Relaxed structures from a DFT study of Mg on Cd's site at the Cd core of the 30° Shockley partial in CdTe (F-43m)

They can include metastable forms and reference structures, such as a clean host or a free molecule. Learned potentials proposed many of the starting structures, and made any amorphous part.

The defect in the perfect supercell (Cd287MgTe288, charge -2), relaxed in r2SCAN:
576
Lattice="24.0947 -22.7167 0 24.0947 22.7167 0 0 0 18.5481" pbc="T T T"
Te 24.095 -19.879 0
Cd 26.772 -18.932 0
Te 18.741 -16.093 0
Te 26.773 -16.092 0
Cd 21.418 -15.146 0
Cd 29.45 -15.145 0
Te 13.387 -12.307 0
Te 21.419 -12.307 0.001
Te 29.452 -12.306 0
Cd 16.064 -11.36 0
Cd 24.096 -11.36 0
Cd 32.129 -11.358 0.001
Te 16.064 -8.52 0.001
Te 24.097 -8.52 0.001
Te 32.134 -8.519 -0.001
Cd 10.709 -7.574 0.001
Cd 18.741 -7.573 0
Cd 26.774 -7.574 0
Te 10.709 -4.734 0.001
Te 18.741 -4.734 0.001
Te 26.773 -4.734 0.001
Te 34.805 -4.736 0
Te 42.834 -4.735 0
Cd 5.355 -3.788 0
Cd 13.386 -3.787 0.001
Cd 21.418 -3.787 0.001
Cd 29.45 -3.788 0.001
Te 5.355 -0.948 0.001
Te 13.386 -0.947 0.001
Te 21.418 -0.947 0.001
Te 29.45 -0.948 0
Te 45.512 -0.949 0
Cd 0 -0.002 0
Cd 8.032 -0.001 0
Cd 16.064 0 0.001
Cd 24.095 -0.001 0.001
Cd 32.128 -0.002 0
Cd 40.158 -0.003 -0.001
Te 8.032 2.839 0
Te 16.064 2.839 0
Te 24.095 2.838 0.001
Te 32.127 2.837 0
Te 40.158 2.836 0
Cd 10.709 3.786 0
Cd 18.741 3.787 0
Cd 26.773 3.785 0
Cd 34.805 3.783 0
Cd 42.836 3.784 0
Te 10.71 6.626 0
Te 18.74 6.626 0
Te 26.773 6.624 0.001
Te 34.805 6.623 0.001
Cd 13.387 7.575 0
Cd 21.418 7.571 0.001
Cd 29.45 7.57 0
Cd 37.481 7.57 0
Te 13.388 10.414 -0.001
Te 21.418 10.41 0
Te 29.45 10.41 0.001
Cd 16.063 11.369 -0.001
Cd 24.096 11.357 0
Cd 32.127 11.356 0
Te 24.094 14.197 0
Te 32.127 14.196 0.001
Cd 26.771 15.143 0
Te 26.772 17.982 0
Cd 21.417 18.928 0
Cd 22.756 -18.932 2.319
Te 22.757 -16.092 2.319
Te 30.788 -16.093 2.319
Cd 17.402 -15.146 2.319
Cd 25.434 -15.146 2.319
Te 17.403 -12.307 2.319
Te 25.435 -12.306 2.319
Te 33.466 -12.307 2.319
Cd 12.048 -11.36 2.319
Cd 20.08 -11.36 2.319
Cd 28.112 -11.36 2.318
Te 12.048 -8.52 2.319
Te 20.08 -8.52 2.319
Te 28.115 -8.52 2.318
Te 36.144 -8.521 2.318
Cd 14.725 -7.574 2.319
Cd 22.758 -7.573 2.319
Cd 30.793 -7.573 2.317
Cd 38.823 -7.576 2.31
Te 6.693 -4.735 2.319
Te 14.725 -4.734 2.319
Te 22.757 -4.734 2.319
Te 30.789 -4.734 2.319
Te 38.82 -4.736 2.318
Cd 9.37 -3.788 2.319
Cd 17.402 -3.787 2.319
Cd 25.434 -3.787 2.319
Cd 33.467 -3.789 2.318
Cd 41.497 -3.789 2.319
Te 1.338 -0.948 2.319
Te 9.37 -0.948 2.319
Te 17.402 -0.947 2.319
Te 25.434 -0.948 2.319
Te 33.466 -0.95 2.318
Te 41.497 -0.95 2.318
Cd 4.016 -0.002 2.319
Cd 12.048 -0.001 2.319
Cd 20.079 0 2.319
Cd 28.111 -0.001 2.319
Cd 36.145 -0.008 2.316
Cd 44.173 -0.002 2.319
Te 4.016 2.838 2.319
Te 12.048 2.839 2.319
Te 20.079 2.84 2.319
Te 28.111 2.838 2.319
Te 36.144 2.833 2.317
Te 44.174 2.838 2.319
Cd 6.693 3.784 2.319
Cd 14.725 3.786 2.318
Cd 22.757 3.785 2.319
Cd 30.789 3.784 2.319
Cd 38.82 3.783 2.318
Te 14.724 6.626 2.318
Te 22.757 6.625 2.319
Te 30.788 6.624 2.319
Te 38.82 6.623 2.319
Cd 9.37 7.57 2.319
Cd 17.4 7.575 2.317
Cd 25.434 7.571 2.319
Cd 33.466 7.57 2.319
Te 17.399 10.415 2.316
Te 25.433 10.411 2.319
Te 33.466 10.409 2.319
Cd 12.048 11.356 2.318
Cd 20.078 11.358 2.317
Cd 28.111 11.357 2.319
Te 20.074 14.198 2.315
Te 28.11 14.196 2.319
Cd 22.753 15.143 2.317
Cd 30.788 15.142 2.319
Te 22.756 17.983 2.318
Cd 25.433 18.929 2.319
Te 24.095 -19.879 4.638
Cd 26.772 -18.932 4.637
Te 18.741 -16.093 4.637
Te 26.772 -16.093 4.638
Cd 21.418 -15.146 4.637
Cd 29.449 -15.146 4.638
Te 13.387 -12.307 4.637
Te 21.419 -12.306 4.637
Te 29.45 -12.306 4.637
Cd 16.064 -11.36 4.637
Cd 24.096 -11.36 4.637
Cd 32.127 -11.36 4.638
Te 16.064 -8.52 4.638
Te 24.097 -8.52 4.637
Te 32.128 -8.521 4.637
Cd 10.709 -7.574 4.638
Cd 18.741 -7.573 4.638
Cd 26.775 -7.574 4.636
Cd 34.806 -7.574 4.636
Te 10.709 -4.735 4.638
Te 18.741 -4.734 4.638
Te 26.773 -4.734 4.637
Te 34.804 -4.735 4.637
Te 42.836 -4.734 4.638
Cd 5.354 -3.788 4.637
Cd 13.386 -3.788 4.638
Cd 21.418 -3.787 4.638
Cd 29.45 -3.788 4.637
Cd 37.482 -3.789 4.636
Te 5.354 -0.949 4.637
Te 13.386 -0.948 4.638
Te 21.418 -0.947 4.638
Te 29.451 -0.948 4.637
Te 37.482 -0.95 4.637
Te 45.512 -0.948 4.637
Cd 0 -0.002 4.637
Cd 8.031 -0.002 4.637
Cd 16.063 -0.001 4.637
Cd 24.096 -0.001 4.638
Cd 32.128 -0.003 4.637
Cd 40.159 -0.002 4.636
Te 8.032 2.838 4.638
Te 16.063 2.839 4.637
Te 24.095 2.838 4.638
Te 32.128 2.837 4.637
Te 40.159 2.837 4.637
Cd 10.709 3.784 4.637
Cd 18.74 3.787 4.637
Cd 26.773 3.785 4.638
Cd 34.806 3.781 4.636
Cd 42.836 3.784 4.637
Te 10.709 6.624 4.638
Te 18.739 6.627 4.637
Te 26.772 6.624 4.638
Te 34.805 6.621 4.637
Cd 13.386 7.57 4.638
Cd 21.417 7.572 4.637
Cd 29.45 7.57 4.638
Cd 37.481 7.57 4.637
Te 13.386 10.41 4.638
Te 21.416 10.412 4.636
Te 29.449 10.41 4.638
Cd 16.062 11.358 4.636
Cd 24.093 11.357 4.637
Cd 32.127 11.356 4.638
Te 16.061 14.198 4.634
Te 24.092 14.197 4.636
Te 32.126 14.195 4.638
Cd 18.739 15.143 4.636
Cd 26.77 15.142 4.637
Te 26.772 17.982 4.637
Cd 21.418 18.929 4.637
Cd 22.756 -18.932 6.956
Te 22.757 -16.093 6.956
Te 30.788 -16.093 6.956
Cd 17.403 -15.146 6.956
Cd 25.434 -15.146 6.956
Te 17.403 -12.306 6.956
Te 25.434 -12.306 6.956
Te 33.465 -12.307 6.956
Cd 12.048 -11.361 6.956
Cd 20.08 -11.36 6.956
Cd 28.111 -11.36 6.956
Te 12.048 -8.521 6.956
Te 20.081 -8.52 6.956
Te 28.112 -8.52 6.956
Te 36.143 -8.521 6.956
Cd 14.725 -7.574 6.956
Cd 22.758 -7.573 6.956
Cd 30.789 -7.574 6.956
Cd 38.819 -7.573 6.956
Te 6.693 -4.735 6.956
Te 14.725 -4.734 6.956
Te 22.757 -4.734 6.956
Te 30.789 -4.735 6.956
Te 38.82 -4.734 6.956
Cd 9.37 -3.788 6.956
Cd 17.402 -3.787 6.956
Cd 25.435 -3.788 6.956
Cd 33.466 -3.789 6.956
Cd 41.497 -3.787 6.956
Te 1.339 -0.948 6.956
Te 9.37 -0.949 6.956
Te 17.402 -0.947 6.956
Te 25.435 -0.948 6.956
Te 33.466 -0.949 6.956
Te 41.497 -0.948 6.956
Cd 4.016 -0.002 6.956
Cd 12.047 -0.002 6.956
Cd 20.079 0 6.956
Cd 28.112 -0.002 6.956
Cd 36.143 -0.003 6.956
Cd 44.174 -0.001 6.956
Te 4.016 2.838 6.956
Te 12.047 2.838 6.956
Te 20.079 2.84 6.956
Te 28.112 2.838 6.956
Te 36.143 2.836 6.956
Te 44.174 2.838 6.956
Cd 6.693 3.784 6.956
Cd 14.725 3.784 6.956
Cd 22.756 3.786 6.956
Cd 30.789 3.784 6.956
Cd 38.82 3.784 6.956
Te 14.724 6.624 6.956
Te 22.755 6.625 6.956
Te 30.789 6.623 6.956
Te 38.82 6.623 6.956
Cd 9.37 7.57 6.956
Cd 17.401 7.572 6.956
Cd 25.433 7.571 6.956
Cd 33.467 7.568 6.956
Te 17.4 10.412 6.956
Te 25.432 10.411 6.956
Te 33.466 10.408 6.956
Cd 12.047 11.357 6.956
Cd 20.078 11.357 6.956
Cd 28.11 11.357 6.956
Te 20.077 14.197 6.956
Te 28.109 14.196 6.956
Cd 22.755 15.143 6.956
Cd 30.787 15.142 6.956
Te 22.756 17.982 6.956
Cd 25.434 18.929 6.956
Te 24.095 -19.879 9.275
Cd 26.772 -18.932 9.274
Te 18.741 -16.093 9.275
Te 26.772 -16.093 9.275
Cd 21.418 -15.146 9.275
Cd 29.449 -15.146 9.274
Te 13.387 -12.307 9.275
Te 21.419 -12.306 9.275
Te 29.45 -12.307 9.275
Cd 16.064 -11.36 9.274
Cd 24.096 -11.359 9.275
Cd 32.127 -11.36 9.274
Te 16.064 -8.52 9.275
Te 24.097 -8.52 9.275
Te 32.128 -8.521 9.275
Cd 10.709 -7.574 9.274
Cd 18.741 -7.574 9.274
Cd 26.775 -7.574 9.275
Cd 34.806 -7.574 9.275
Te 10.709 -4.735 9.275
Te 18.741 -4.734 9.275
Te 26.773 -4.734 9.275
Te 34.804 -4.735 9.274
Te 42.836 -4.734 9.274
Cd 5.354 -3.788 9.275
Cd 13.386 -3.788 9.274
Cd 21.418 -3.787 9.274
Cd 29.45 -3.788 9.274
Cd 37.481 -3.789 9.275
Te 5.354 -0.949 9.275
Te 13.386 -0.948 9.275
Te 21.418 -0.947 9.274
Te 29.451 -0.948 9.275
Te 37.482 -0.95 9.275
Te 45.512 -0.948 9.275
Cd 0 -0.002 9.274
Cd 8.031 -0.002 9.275
Cd 16.063 -0.001 9.275
Cd 24.096 -0.001 9.274
Cd 32.128 -0.003 9.275
Cd 40.159 -0.002 9.275
Te 8.032 2.838 9.275
Te 16.063 2.839 9.275
Te 24.095 2.838 9.274
Te 32.128 2.837 9.275
Te 40.158 2.837 9.275
Cd 10.709 3.784 9.274
Cd 18.74 3.787 9.275
Cd 26.773 3.785 9.274
Cd 34.806 3.781 9.276
Cd 42.836 3.784 9.275
Te 10.709 6.624 9.275
Te 18.739 6.627 9.276
Te 26.772 6.624 9.274
Te 34.805 6.621 9.275
Cd 13.386 7.57 9.274
Cd 21.417 7.572 9.275
Cd 29.45 7.57 9.274
Cd 37.481 7.57 9.274
Te 13.386 10.41 9.274
Te 21.416 10.412 9.275
Te 29.449 10.41 9.274
Cd 16.062 11.358 9.275
Cd 24.093 11.357 9.275
Cd 32.127 11.356 9.274
Te 16.061 14.198 9.278
Te 24.092 14.197 9.275
Te 32.126 14.195 9.274
Cd 18.739 15.143 9.275
Cd 26.77 15.142 9.275
Te 26.772 17.982 9.275
Cd 21.418 18.929 9.274
Cd 22.756 -18.932 11.593
Te 22.757 -16.092 11.593
Te 30.788 -16.093 11.593
Cd 17.402 -15.146 11.593
Cd 25.434 -15.146 11.593
Te 17.403 -12.307 11.593
Te 25.435 -12.306 11.593
Te 33.466 -12.307 11.593
Cd 12.048 -11.36 11.593
Cd 20.08 -11.36 11.593
Cd 28.112 -11.36 11.594
Te 12.048 -8.52 11.593
Te 20.08 -8.52 11.593
Te 28.115 -8.52 11.594
Te 36.144 -8.521 11.594
Cd 14.725 -7.574 11.593
Cd 22.758 -7.573 11.593
Cd 30.792 -7.573 11.595
Cd 38.823 -7.576 11.601
Te 6.693 -4.735 11.593
Te 14.725 -4.734 11.593
Te 22.757 -4.734 11.593
Te 30.789 -4.734 11.593
Te 38.82 -4.736 11.594
Cd 9.37 -3.788 11.593
Cd 17.402 -3.787 11.593
Cd 25.434 -3.787 11.593
Cd 33.467 -3.789 11.593
Cd 41.497 -3.789 11.592
Te 1.338 -0.948 11.593
Te 9.371 -0.948 11.593
Te 17.402 -0.947 11.593
Te 25.434 -0.948 11.593
Te 33.466 -0.95 11.594
Te 41.497 -0.95 11.594
Cd 4.016 -0.002 11.593
Cd 12.048 -0.001 11.593
Cd 20.079 0 11.593
Cd 28.111 -0.001 11.593
Cd 36.145 -0.008 11.596
Cd 44.173 -0.002 11.593
Te 4.016 2.838 11.593
Te 12.048 2.839 11.593
Te 20.079 2.84 11.593
Te 28.111 2.838 11.593
Te 36.144 2.833 11.594
Te 44.174 2.838 11.593
Cd 6.693 3.784 11.593
Cd 14.725 3.786 11.593
Cd 22.757 3.785 11.593
Cd 30.789 3.784 11.593
Cd 38.82 3.783 11.593
Te 14.724 6.626 11.594
Te 22.757 6.625 11.593
Te 30.789 6.624 11.593
Te 38.82 6.623 11.593
Cd 9.37 7.57 11.593
Cd 17.401 7.575 11.595
Cd 25.434 7.571 11.593
Cd 33.466 7.57 11.593
Te 17.399 10.415 11.596
Te 25.433 10.41 11.593
Te 33.466 10.409 11.593
Cd 12.048 11.356 11.593
Cd 20.078 11.358 11.595
Cd 28.111 11.357 11.593
Te 20.074 14.198 11.596
Te 28.11 14.196 11.593
Cd 22.753 15.143 11.595
Cd 30.788 15.142 11.593
Te 22.756 17.983 11.593
Cd 25.433 18.929 11.593
Te 24.095 -19.879 13.912
Cd 26.772 -18.932 13.912
Te 18.741 -16.094 13.912
Te 26.773 -16.092 13.912
Cd 21.418 -15.146 13.912
Cd 29.45 -15.145 13.912
Te 13.387 -12.307 13.912
Te 21.419 -12.307 13.912
Te 29.452 -12.306 13.912
Cd 16.064 -11.36 13.911
Cd 24.096 -11.36 13.912
Cd 32.129 -11.358 13.911
Te 16.064 -8.52 13.912
Te 24.096 -8.52 13.912
Te 32.134 -8.519 13.913
Cd 10.709 -7.574 13.911
Cd 18.741 -7.573 13.912
Cd 26.774 -7.574 13.912
Cd 34.812 -7.576 13.918
Te 10.709 -4.734 13.912
Te 18.741 -4.734 13.912
Te 26.773 -4.734 13.911
Te 34.805 -4.735 13.912
Te 42.835 -4.735 13.912
Cd 5.355 -3.788 13.911
Cd 13.386 -3.787 13.911
Cd 21.418 -3.787 13.911
Cd 29.449 -3.787 13.911
Cd 37.485 -3.796 13.917
Te 37.483 -0.957 13.914
Te 5.355 -0.948 13.912
Te 13.386 -0.947 13.912
Te 21.418 -0.947 13.911
Te 29.45 -0.948 13.911
Te 45.512 -0.949 13.911
Cd 0 -0.002 13.912
Cd 8.032 -0.001 13.911
Cd 16.064 0 13.911
Cd 24.096 -0.001 13.911
Cd 32.128 -0.002 13.912
Cd 40.158 -0.003 13.912
Te 8.032 2.839 13.912
Te 16.064 2.839 13.912
Te 24.095 2.838 13.911
Te 32.127 2.837 13.911
Te 40.158 2.836 13.912
Cd 10.709 3.786 13.912
Cd 18.741 3.787 13.911
Cd 26.773 3.785 13.911
Cd 34.805 3.783 13.911
Cd 42.835 3.784 13.912
Te 10.71 6.626 13.912
Te 18.74 6.626 13.912
Te 26.773 6.624 13.911
Te 34.805 6.623 13.911
Cd 13.387 7.575 13.912
Cd 21.418 7.571 13.911
Cd 29.45 7.571 13.911
Cd 37.481 7.57 13.911
Te 13.388 10.414 13.913
Te 21.418 10.41 13.912
Te 29.45 10.41 13.911
Cd 16.063 11.369 13.912
Cd 24.096 11.357 13.911
Cd 32.127 11.356 13.911
Te 16.045 14.211 13.943
Te 24.094 14.196 13.912
Te 32.127 14.196 13.911
Cd 18.731 15.141 13.914
Cd 26.771 15.143 13.911
Te 26.772 17.982 13.911
Cd 21.417 18.928 13.912
Cd 22.755 -18.934 16.23
Te 22.756 -16.094 16.23
Te 30.79 -16.091 16.23
Cd 17.402 -15.146 16.23
Cd 25.433 -15.147 16.23
Te 17.403 -12.306 16.23
Te 25.435 -12.307 16.23
Te 33.47 -12.302 16.23
Cd 12.048 -11.36 16.23
Cd 20.08 -11.36 16.23
Cd 28.112 -11.36 16.23
Cd 36.144 -11.348 16.23
Te 12.048 -8.52 16.23
Te 20.08 -8.52 16.23
Te 28.113 -8.52 16.23
Te 36.181 -8.506 16.23
Cd 14.725 -7.573 16.23
Cd 22.758 -7.573 16.23
Cd 30.791 -7.573 16.23
Mg 38.821 -7.569 16.23
Te 38.82 -4.77 16.23
Te 6.694 -4.734 16.23
Te 14.725 -4.734 16.23
Te 22.757 -4.733 16.23
Te 30.788 -4.734 16.23
Cd 9.371 -3.787 16.23
Cd 17.402 -3.787 16.23
Cd 25.434 -3.787 16.23
Cd 33.465 -3.79 16.23
Cd 41.49 -3.795 16.229
Te 41.494 -0.956 16.23
Te 1.339 -0.948 16.23
Te 9.371 -0.948 16.23
Te 17.402 -0.947 16.23
Te 25.434 -0.948 16.23
Te 33.467 -0.95 16.23
Cd 4.016 -0.001 16.23
Cd 12.048 -0.001 16.23
Cd 20.079 0 16.23
Cd 28.111 -0.001 16.23
Cd 36.144 -0.004 16.23
Cd 44.17 -0.007 16.23
Te 4.017 2.839 16.23
Te 12.048 2.839 16.23
Te 20.079 2.84 16.23
Te 28.111 2.838 16.23
Te 36.143 2.836 16.23
Te 44.172 2.833 16.23
Cd 6.694 3.786 16.23
Cd 14.725 3.787 16.23
Cd 22.757 3.785 16.23
Cd 30.789 3.784 16.23
Cd 38.82 3.784 16.23
Te 14.725 6.626 16.23
Te 22.757 6.625 16.23
Te 30.789 6.624 16.23
Te 38.82 6.623 16.23
Cd 9.373 7.575 16.23
Cd 17.402 7.575 16.23
Cd 25.434 7.571 16.23
Cd 33.466 7.57 16.23
Te 17.401 10.414 16.23
Te 25.434 10.41 16.23
Te 33.466 10.41 16.23
Cd 20.079 11.356 16.23
Cd 28.111 11.357 16.23
Te 20.077 14.196 16.23
Te 28.11 14.197 16.23
Cd 22.755 15.143 16.23
Cd 30.788 15.143 16.23
Te 22.756 17.982 16.23
Cd 25.434 18.929 16.23
Cd 34.812 -7.576 18.541
Cd 37.485 -3.796 18.543
Te 37.483 -0.957 18.545
Te 16.045 14.211 18.517
Cd 18.731 15.141 18.546
